Relaxed structures from a DFT study of the aqueous cleavage of the Si-O bond of Si(OH)3-OSiH3 (a cluster model of SiO2) by HF; 2 further explicit waters

They can include metastable forms and fragments. Learned potentials proposed many of the starting structures.

The reactants' complex (1 F, 11 H, 6 O and 2 Si atoms, singlet), relaxed in B3LYP-D4 in a continuum of water:
20
pbc="F F F"
O -2.144 1.175 -0.193
Si -1.565 -0.035 0.725
O -2.662 -0.355 1.891
O -1.328 -1.436 -0.103
O -0.107 0.354 1.308
Si 1.338 -0.021 2.002
F -0.41 2.185 -1.959
O 1.63 0.942 -1.905
O 1.136 -1.613 -1.375
H -1.542 1.582 -0.859
H 1.099 -2.158 -2.176
H -2.075 -1.85 -0.562
H 1.514 -1.491 2.053
H 2.418 0.589 1.192
H 1.367 0.536 3.374
H -3.046 0.379 2.393
H 0.483 1.643 -1.922
H 1.454 -0.026 -1.707
H 0.233 -1.658 -0.985
H 2.208 1.26 -1.193

The products' complex (1 F, 11 H, 6 O and 2 Si atoms, singlet), relaxed in B3LYP-D4 in a continuum of water:
20
pbc="F F F"
O -1.3 -0.357 -1.843
Si -1.678 1.105 -1.246
O -0.423 2.141 -1.251
O -2.439 1.026 0.19
O 1.364 1.137 0.552
Si 2.705 0.278 0.075
F -2.733 1.749 -2.269
O -0.483 -2.209 -0.017
O -0.613 -0.185 1.827
H -1.02 -1.074 -1.219
H 0.315 1.901 -0.638
H -1.916 0.633 0.931
H 2.314 -1.046 -0.471
H 3.633 0.073 1.215
H 3.36 1.092 -0.973
H -0.654 -0.376 2.776
H -1.007 -3.024 0.039
H 0.427 -2.5 -0.193
H 0.716 0.686 1.156
H -0.568 -1.053 1.36

An intermediate (1 F, 11 H, 6 O and 2 Si atoms, singlet), relaxed in B3LYP-D4 in a continuum of water:
20
pbc="F F F"
O -1.184 0.162 -2.265
Si -0.405 -0.702 -1.062
O -1.227 -1.073 0.37
O 1.2 -1.16 -1.194
O 0.13 0.845 -0.346
Si -0.373 2.385 -0.694
F -0.933 -2.205 -1.761
O 1.671 0.587 1.578
O 0.072 -0.955 2.742
H -1.668 -0.384 -2.901
H -1.699 -1.918 0.316
H 1.312 -2.054 -1.549
H -1.844 2.526 -0.581
H 0.07 2.827 -2.037
H 0.268 3.256 0.323
H 1.059 0.718 0.708
H 1.117 -0.083 2.163
H 2.494 0.143 1.307
H 0.414 -1.836 2.964
H -0.475 -1.077 1.919

An intermediate (1 F, 11 H, 6 O and 2 Si atoms, singlet), relaxed in B3LYP-D4 in a continuum of water:
20
pbc="F F F"
O -1.133 0.198 -2.227
Si -0.407 -0.794 -1.109
O -1.195 -1.113 0.334
O 1.198 -1.203 -1.231
O 0.18 0.823 -0.334
Si -0.386 2.383 -0.67
F -0.963 -2.224 -1.843
O 1.792 0.624 1.588
O -0.017 -0.918 2.826
H -1.678 -0.244 -2.893
H -1.692 -1.945 0.323
H 1.351 -2.088 -1.594
H -1.854 2.43 -0.525
H 0.048 2.816 -2.012
H 0.257 3.225 0.364
H 0.884 0.735 0.436
H 1.262 0.015 2.17
H 2.588 0.128 1.341
H 0.25 -1.81 3.096
H -0.484 -1.038 1.964
